Relaxed crystal structures

TiNbO2 (R-3m), relaxed in r2SCAN:
{"group": "R-3m", "cell": {"a": 5.871, "c": 14.227}, "sites": [["Ti", "9e", 0.5, 0, 0], ["Nb", "9d", 0.5, 0, 0.5], ["O", "18h", 0.1693, 0.8307, 0.081]]}

PbPtO2 (Imma), relaxed in r2SCAN:
{"group": "Imma", "cell": {"a": 9.553, "b": 5.429, "c": 4.763}, "sites": [["Pb", "4e", 0, 0.25, 0.7769], ["Pt", "4c", 0.25, 0.25, 0.25], ["O", "8f", 0.3492, 0, 0]]}

BiAuO2 (C2/c), relaxed in r2SCAN:
{"group": "C2/c", "cell": {"a": 12.489, "b": 4.261, "c": 6.044, "beta": 73.45}, "sites": [["Bi", "4e", 0, 0.7757, 0.25], ["Au", "4c", 0.25, 0.25, 0], ["O", "8f", 0.0934, 1.1204, 1.0199]]}

PbPtO2 (Cmcm), relaxed in r2SCAN:
{"group": "Cmcm", "cell": {"a": 5.755, "b": 8.709, "c": 5.995}, "sites": [["Pb", "4c", 0, 0.645, 0.25], ["Pt", "4c", 0, -0.0138, 0.25], ["O", "8e", 0.24, 0, 0]]}

AuRhO2 (R-3m), relaxed in r2SCAN:
{"group": "R-3m", "cell": {"a": 3.096, "c": 18.383}, "sites": [["Au", "3a", 0, 0, 0], ["Rh", "3b", 0, 0, 0.5], ["O", "6c", 0, 0, 0.1124]]}

CoAuO2 (R-3m), relaxed in PBEsol:
{"group": "R-3m", "cell": {"a": 2.862, "c": 18.235}, "sites": [["Au", "3a", 0, 0, 0], ["Co", "3b", 0, 0, 0.5], ["O", "6c", 0, 0, 0.1151]]}

AgRhO2 (R-3m), relaxed in PBEsol:
{"group": "R-3m", "cell": {"a": 3.053, "c": 18.576}, "sites": [["Ag", "3a", 0, 0, 0], ["Rh", "3b", 0, 0, 0.5], ["O", "6c", 0, 0, 0.1128]]}

CuRhO2 (R-3m), relaxed in PBEsol:
{"group": "R-3m", "cell": {"a": 3.071, "c": 16.916}, "sites": [["Cu", "3a", 0, 0, 0], ["Rh", "3b", 0, 0, 0.5], ["O", "6c", 0, 0, 0.1077]]}

BiAuO2 (Pnma), relaxed in r2SCAN:
{"group": "Pnma", "cell": {"a": 6.553, "b": 3.515, "c": 11.771}, "sites": [["Bi", "4c", 0.9395, 0.25, 0.1355], ["Au", "4c", 0.5633, 0.25, 0.904], ["O", "4c", 0.2731, 0.25, 0.8454], ["O", "4c", 0.8604, 0.25, 0.9562]]}

BiAuO2 (Pnma), relaxed in r2SCAN:
{"group": "Pnma", "cell": {"a": 11.75, "b": 3.632, "c": 6.721}, "sites": [["Bi", "4c", 0.0201, 0.25, 0.2384], ["Au", "4c", 0.7408, 0.25, 0.9254], ["O", "4c", 0.0737, 0.25, 0.6393], ["O", "4c", 0.9098, 0.25, 0.9774]]}

BiAuO2 (P212121), relaxed in r2SCAN:
{"group": "P2_12_12_1", "cell": {"a": 6.525, "b": 3.547, "c": 11.982}, "sites": [["Bi", "4a", 0.9399, 0.0901, 0.3832], ["Au", "4a", 0.5619, 0.0967, 0.1548], ["O", "4a", 0.2708, 0.0952, 0.0965], ["O", "4a", 0.8589, 0.0972, 0.2064]]}
